Relaxed structures: P63/mmc ScTe(10-11) on Im-3m W(110)

2 cells of ScTe(10-11) on 17 of W(110), with [1-210] along [1-15]; the film is strained by +3.6% and −0.9% in the plane and −1.0% along its normal. The learned potential PET-MAD placed the film on the substrate, for up to three pairs of terminations. DFT then relaxed up to 6 Å on each side of the interface, with the rest of the substrate held and the rest of the film rigid, and the same atoms of each slab alone.

The interface (32 Sc, 32 Te and 102 W atoms), relaxed in r2SCAN+rVV10:
166
Lattice="-2.7356 -7.7376 0 14.5901 -2.5792 0 0 0 40.32" pbc="T T F"
W 4.56 -9.025 7.235
W 7.296 -9.025 7.235
W 10.032 -9.024 7.235
W -1.823 -6.445 7.235
W 0.913 -6.445 7.235
W 3.648 -6.445 7.235
W 6.384 -6.445 7.235
W 9.12 -6.445 7.235
W 11.855 -6.445 7.235
W 0.001 -3.866 7.235
W 2.736 -3.866 7.235
W 5.472 -3.866 7.235
W 8.208 -3.866 7.235
W 10.943 -3.866 7.235
W 13.679 -3.866 7.235
W 1.825 -1.287 7.235
W 4.56 -1.287 7.235
W -2.734 -7.736 9.386
W 0.001 -7.736 9.386
W 2.737 -7.736 9.386
W 5.472 -7.736 9.386
W 8.208 -7.736 9.386
W 10.944 -7.736 9.386
W -0.911 -5.157 9.386
W 1.825 -5.157 9.386
W 4.561 -5.157 9.386
W 7.296 -5.157 9.386
W 10.032 -5.157 9.386
W 12.768 -5.157 9.386
W 0.913 -2.578 9.386
W 3.649 -2.578 9.386
W 6.384 -2.578 9.386
W 9.12 -2.578 9.386
W 11.856 -2.578 9.386
W 7.295 -9.027 11.614
W 10.031 -9.027 11.614
W -1.824 -6.448 11.614
W 0.912 -6.448 11.614
W 3.647 -6.448 11.614
W 6.383 -6.448 11.614
W 9.119 -6.448 11.614
W 11.854 -6.448 11.614
W 0 -3.869 11.614
W 2.736 -3.869 11.614
W 5.471 -3.869 11.614
W 8.207 -3.869 11.614
W 10.943 -3.869 11.614
W 13.678 -3.869 11.614
W 1.824 -1.29 11.614
W 4.559 -1.29 11.614
W 7.295 -1.29 11.614
W 8.198 -7.742 13.848
W 10.943 -7.745 13.841
W 10.025 -5.157 13.829
W 12.779 -5.163 13.843
W 7.285 -5.146 13.845
W 9.108 -2.572 13.847
W 11.859 -2.585 13.835
W 0.009 -7.736 13.87
W 2.739 -7.733 13.867
W 5.463 -7.731 13.854
W -0.893 -5.164 13.855
W 1.832 -5.152 13.868
W 4.556 -5.149 13.87
W 0.925 -2.581 13.866
W 3.648 -2.574 13.879
W 6.372 -2.571 13.858
W 0.011 -0.004 13.855
W 11.867 -6.478 16.02
W 9.098 -6.444 16.034
W 10.938 -3.86 16.039
W 4.567 -9.024 16.107
W 7.291 -9.029 16.083
W 10.029 -9.037 16.072
W -1.806 -6.455 16.093
W 0.927 -6.438 16.116
W 3.657 -6.419 16.113
W 6.379 -6.429 16.09
W 0.027 -3.871 16.11
W 5.473 -3.856 16.116
W 13.694 -3.89 16.081
W 8.197 -3.838 16.071
W 1.829 -1.284 16.131
W 4.557 -1.288 16.113
W 2.742 -3.86 16.152
W 10.036 -5.133 18.125
W 10.85 -7.704 18.213
W 12.755 -5.236 18.188
W 11.808 -2.611 18.224
W -2.721 -7.733 18.328
W 2.813 -7.68 18.328
W 5.531 -7.676 18.263
W 8.256 -7.715 18.288
W -0.922 -5.232 18.315
W 7.281 -5.143 18.287
W 6.429 -2.525 18.328
W 0.071 -7.73 18.356
W 1.826 -5.114 18.44
W 4.525 -5.11 18.406
W 0.944 -2.577 18.413
W 9.131 -2.599 18.411
W 3.714 -2.479 18.365
Te 13.134 -3.861 20.447
Te 11.974 -8.327 20.551
Sc 4.499 -8.589 20.701
Te 6.982 -6.817 20.689
Sc 9.836 -5.965 20.658
Sc 8.826 -9.118 20.788
Sc 1.687 -6.91 20.792
Sc -0.217 -3.995 20.772
Sc 6.191 -3.968 20.784
Sc 2.905 -3.649 20.77
Sc 1.437 -0.66 20.795
Te 9.114 -3.082 21.277
Te 5.08 -1.808 22.483
Te 3.959 -5.776 22.552
Te -0.276 -6.394 22.971
Te 1.078 -2.557 23.024
Te 11.397 -5.913 23.277
Te 9.994 -9.746 23.433
Sc 8.783 -7.209 23.95
Sc 10.147 -3.347 23.976
Sc 1.816 -4.962 24.424
Te 7.54 -4.665 24.525
Sc 3.108 -1.042 24.5
Te 6.191 -8.522 24.553
Sc 12.111 -8.273 24.887
Sc 13.445 -4.437 24.888
Sc 5.06 -6 25.359
Sc 6.428 -2.131 25.359
Te 2.394 -7.309 26.056
Te 3.762 -3.44 26.056
Te -0.474 -4.227 26.343
Te 0.894 -0.358 26.343
Te 9.879 -7.595 26.629
Te 11.246 -3.726 26.629
Sc 7.214 -8.903 27.323
Sc 8.582 -5.034 27.323
Sc 0.12 -6.593 27.89
Sc 1.488 -2.724 27.89
Te 6.007 -6.347 27.981
Te 7.375 -2.479 27.981
Sc 10.562 -9.99 28.192
Sc 11.929 -6.121 28.192
Sc 3.544 -7.702 28.904
Sc 4.912 -3.833 28.904
Te 2.194 -5.112 29.389
Te 3.561 -1.243 29.389
Te -1.95 -5.937 29.722
Te -0.582 -2.068 29.722
Te 8.28 -9.263 30.149
Te 9.648 -5.394 30.149
Sc 6.927 -6.665 30.546
Sc 8.295 -2.796 30.546
Sc -0.012 -4.408 31.432
Sc 1.355 -0.539 31.432
Sc 10.626 -7.864 31.515
Sc 11.994 -3.995 31.515
Te 4.603 -8.064 31.698
Te 5.971 -4.195 31.698
Sc 3.286 -5.474 31.913
Sc 4.654 -1.605 31.913
Te 0.8 -6.818 32.887
Te 2.168 -2.949 32.887
Te 10.948 -10.14 33.166
Te 12.315 -6.272 33.166

The strained slab of P63/mmc ScTe(10-11) alone (32 Sc and 32 Te atoms), relaxed in r2SCAN+rVV10:
64
Lattice="-2.7356 -7.7376 0 14.5901 -2.5792 0 0 0 26.88" pbc="T T F"
Te 11.441 -8.083 6.787
Te 12.872 -4.201 6.785
Sc 8.937 -9.439 7.749
Sc 10.349 -5.495 7.73
Te 7.688 -6.808 7.847
Te 8.967 -2.921 7.922
Sc 1.387 -7.421 8.224
Sc 3.127 -2.675 8.289
Sc 0.518 -0.145 8.297
Sc -1.242 -3.997 8.397
Sc 5.382 -8.103 9.042
Sc 6.642 -4.412 9.045
Te 3.808 -5.546 9.281
Te 5.476 -1.749 9.599
Te 0.844 -2.519 9.901
Te -0.456 -6.29 9.967
Te 10.074 -9.764 10.262
Te 11.331 -5.867 10.329
Sc 8.664 -7.202 10.686
Sc 10.1 -3.241 10.707
Sc 1.716 -4.875 11.343
Sc 3.064 -1.034 11.259
Te 6.228 -8.509 11.641
Te 7.632 -4.653 11.619
Sc 12.093 -8.254 11.854
Sc 13.455 -4.409 11.859
Sc 5.04 -5.962 12.312
Sc 6.408 -2.093 12.312
Te 2.375 -7.271 13.009
Te 3.743 -3.402 13.009
Te -0.493 -4.19 13.295
Te 0.875 -0.321 13.295
Te 9.859 -7.557 13.582
Te 11.227 -3.688 13.582
Sc 7.195 -8.866 14.276
Sc 8.563 -4.997 14.276
Sc 0.101 -6.555 14.843
Sc 1.469 -2.686 14.843
Te 5.988 -6.31 14.934
Te 7.355 -2.441 14.934
Sc 10.542 -9.952 15.145
Sc 11.91 -6.083 15.145
Sc 3.525 -7.664 15.857
Sc 4.893 -3.795 15.857
Te 2.174 -5.074 16.341
Te 3.542 -1.205 16.341
Te -1.969 -5.9 16.674
Te -0.601 -2.031 16.674
Te 8.261 -9.225 17.102
Te 9.629 -5.356 17.102
Sc 6.908 -6.628 17.499
Sc 8.275 -2.759 17.499
Sc -0.032 -4.371 18.385
Sc 1.336 -0.502 18.385
Sc 10.607 -7.826 18.468
Sc 11.975 -3.957 18.468
Te 4.584 -8.027 18.651
Te 5.952 -4.158 18.651
Sc 3.267 -5.436 18.866
Sc 4.635 -1.568 18.866
Te 0.781 -6.78 19.839
Te 2.148 -2.912 19.839
Te 10.928 -10.103 20.119
Te 12.296 -6.234 20.119

The interface (32 Sc, 32 Te and 102 W atoms), relaxed in r2SCAN+rVV10:
166
Lattice="-2.7356 -7.7376 0 14.5901 -2.5792 0 0 0 40.32" pbc="T T F"
W 4.56 -9.025 7.103
W 7.296 -9.025 7.103
W 10.032 -9.024 7.103
W -1.823 -6.445 7.103
W 0.913 -6.445 7.103
W 3.648 -6.445 7.103
W 6.384 -6.445 7.103
W 9.12 -6.445 7.103
W 11.855 -6.445 7.103
W 0.001 -3.866 7.103
W 2.736 -3.866 7.103
W 5.472 -3.866 7.103
W 8.208 -3.866 7.103
W 10.943 -3.866 7.103
W 13.679 -3.866 7.103
W 1.825 -1.287 7.103
W 4.56 -1.287 7.103
W -2.734 -7.736 9.254
W 0.001 -7.736 9.254
W 2.737 -7.736 9.254
W 5.472 -7.736 9.254
W 8.208 -7.736 9.254
W 10.944 -7.736 9.254
W -0.911 -5.157 9.254
W 1.825 -5.157 9.254
W 4.561 -5.157 9.254
W 7.296 -5.157 9.254
W 10.032 -5.157 9.254
W 12.768 -5.157 9.254
W 0.913 -2.578 9.254
W 3.649 -2.578 9.254
W 6.384 -2.578 9.254
W 9.12 -2.578 9.254
W 11.856 -2.578 9.254
W 7.295 -9.027 11.482
W 10.031 -9.027 11.482
W -1.824 -6.448 11.482
W 0.912 -6.448 11.482
W 3.647 -6.448 11.482
W 6.383 -6.448 11.482
W 9.119 -6.448 11.482
W 11.854 -6.448 11.482
W 0 -3.869 11.482
W 2.736 -3.869 11.482
W 5.471 -3.869 11.482
W 8.207 -3.869 11.482
W 10.943 -3.869 11.482
W 13.678 -3.869 11.482
W 1.824 -1.29 11.482
W 4.559 -1.29 11.482
W 7.295 -1.29 11.482
W 0.001 -7.741 13.739
W 2.732 -7.746 13.723
W 5.47 -7.745 13.713
W 8.209 -7.748 13.718
W 10.947 -7.746 13.723
W -0.907 -5.166 13.729
W 1.824 -5.163 13.723
W 4.555 -5.165 13.718
W 7.298 -5.166 13.719
W 10.031 -5.162 13.719
W 12.774 -5.165 13.724
W 0.915 -2.58 13.727
W 3.644 -2.583 13.729
W 6.382 -2.585 13.719
W 9.118 -2.583 13.716
W 11.859 -2.588 13.717
W 0.004 -0.006 13.727
W 7.291 -9.042 15.944
W 3.644 -6.462 15.945
W 6.392 -6.44 15.934
W 10.944 -3.894 15.94
W 10.039 -9.057 15.96
W -1.826 -6.461 15.98
W 0.914 -6.476 15.98
W 9.129 -6.472 15.956
W 11.865 -6.46 15.954
W 0.002 -3.877 15.959
W 2.735 -3.875 15.955
W 5.471 -3.881 15.951
W 8.209 -3.871 15.964
W 13.688 -3.876 15.962
W 1.823 -1.294 15.985
W 4.566 -1.302 15.977
W 7.297 -1.296 15.953
W 5.483 -7.727 18.12
W 8.177 -7.733 18.128
W 4.565 -5.14 18.134
W 9.978 -5.144 18.147
W 11.864 -2.63 18.119
W 2.75 -7.753 18.182
W 10.952 -7.765 18.197
W 0.029 -7.705 18.245
W -0.888 -5.199 18.164
W 1.874 -5.168 18.169
W 7.34 -5.221 18.186
W 12.775 -5.21 18.173
W 0.873 -2.624 18.208
W 3.576 -2.577 18.19
W 6.341 -2.602 18.183
W 9.124 -2.587 18.158
W 0.033 -0.054 18.265
Te 9.394 -8.82 20.357
Te 11.313 -5.917 20.414
Te 7.724 -1.395 20.437
Te 5.915 -4.611 20.516
Sc 1.757 -1.357 20.529
Sc 3.441 -6.326 20.619
Sc -2.154 -6.108 20.602
Sc 0.385 -4.325 20.567
Sc 8.893 -4.149 20.688
Sc 4.893 -1.838 20.676
Sc 13.225 -3.713 20.779
Sc 7.026 -7.178 20.913
Te 0.873 -7.216 21.821
Te 2.792 -3.677 21.883
Te 13.456 -5.657 23.066
Te 11.748 -9.649 23.169
Te 8.864 -6.154 23.23
Te 10.274 -2.389 23.238
Te 4.774 -6.921 23.562
Te 6.092 -2.957 23.712
Sc 2.105 -8.175 24.368
Sc 3.526 -4.358 24.494
Sc 11.085 -4.743 24.715
Sc 9.582 -8.612 24.757
Te 0.947 -5.67 25.087
Te 2.315 -1.813 25.065
Sc 6.828 -5.431 25.2
Sc 8.226 -1.606 25.207
Sc -1.581 -7.033 25.785
Sc -0.213 -3.164 25.785
Te 11.711 -7.053 26.482
Te 13.079 -3.184 26.482
Te 7.475 -7.84 26.769
Te 8.843 -3.971 26.769
Te 3.238 -8.628 27.055
Te 4.606 -4.759 27.055
Sc 1.941 -6.068 27.75
Sc 3.309 -2.199 27.75
Sc 9.51 -6.355 28.196
Sc 10.877 -2.486 28.196
Te -0.624 -7.387 28.39
Te 0.744 -3.519 28.39
Sc 5.231 -7.108 28.824
Sc 6.598 -3.239 28.824
Sc -1.67 -4.887 29.347
Sc -0.302 -1.019 29.347
Te 10.237 -8.746 29.727
Te 11.605 -4.878 29.727
Te 7.51 -5.686 30.12
Te 8.878 -1.817 30.12
Te 2.843 -6.437 30.603
Te 4.211 -2.569 30.603
Sc 0.198 -7.701 30.99
Sc 1.566 -3.832 30.99
Sc 5.2 -5.091 31.466
Sc 6.568 -1.222 31.466
Sc 8.182 -8.062 31.616
Sc 9.549 -4.193 31.616
Te -0.712 -5.229 32.181
Te 0.656 -1.36 32.181
Sc 11.219 -9.075 32.321
Sc 12.586 -5.206 32.321
Te 10.082 -6.529 33.288
Te 11.449 -2.66 33.288

The strained slab of P63/mmc ScTe(10-11) alone (32 Sc and 32 Te atoms), relaxed in r2SCAN+rVV10:
64
Lattice="-2.7356 -7.7376 0 14.5901 -2.5792 0 0 0 26.88" pbc="T T F"
Te 9.266 -8.485 6.762
Te 10.634 -4.617 6.762
Te 6.199 -5.364 7.059
Te 7.566 -1.495 7.06
Sc 3.716 -6.708 8.02
Sc 5.083 -2.84 8.021
Te 1.03 -7.986 8.192
Te 2.397 -4.117 8.192
Sc 10.924 -6.881 8.438
Sc 12.291 -3.012 8.438
Sc 7.036 -7.795 8.475
Sc 8.404 -3.926 8.475
Sc 0.098 -5.521 9.335
Sc 1.468 -1.652 9.335
Te 11.928 -9.364 9.805
Te 13.296 -5.495 9.805
Te 8.877 -6.231 10.227
Te 10.245 -2.362 10.227
Te 4.826 -7.082 10.543
Te 6.195 -3.213 10.543
Sc 2.121 -8.354 10.995
Sc 3.49 -4.484 10.995
Sc 9.687 -8.647 11.663
Sc 11.055 -4.779 11.663
Te 1.01 -5.838 11.921
Te 2.377 -1.97 11.921
Sc 6.858 -5.588 12.144
Sc 8.226 -1.719 12.144
Sc -1.575 -7.147 12.596
Sc -0.207 -3.278 12.596
Te 11.717 -7.167 13.294
Te 13.085 -3.298 13.294
Te 7.481 -7.954 13.58
Te 8.849 -4.085 13.58
Te 3.243 -8.742 13.867
Te 4.611 -4.873 13.867
Sc 1.947 -6.182 14.561
Sc 3.315 -2.313 14.561
Sc 9.515 -6.469 15.008
Sc 10.883 -2.6 15.008
Te -0.618 -7.502 15.202
Te 0.75 -3.633 15.202
Sc 5.236 -7.222 15.636
Sc 6.604 -3.353 15.636
Sc -1.664 -5.002 16.159
Sc -0.296 -1.133 16.159
Te 10.243 -8.861 16.539
Te 11.611 -4.992 16.539
Te 7.516 -5.8 16.931
Te 8.884 -1.931 16.931
Te 2.848 -6.552 17.414
Te 4.216 -2.683 17.414
Sc 0.204 -7.815 17.802
Sc 1.571 -3.946 17.802
Sc 5.206 -5.205 18.278
Sc 6.573 -1.336 18.278
Sc 8.187 -8.176 18.428
Sc 9.555 -4.307 18.428
Te -0.706 -5.343 18.993
Te 0.662 -1.474 18.993
Sc 11.224 -9.189 19.132
Sc 12.592 -5.32 19.132
Te 10.087 -6.643 20.1
Te 11.455 -2.775 20.1
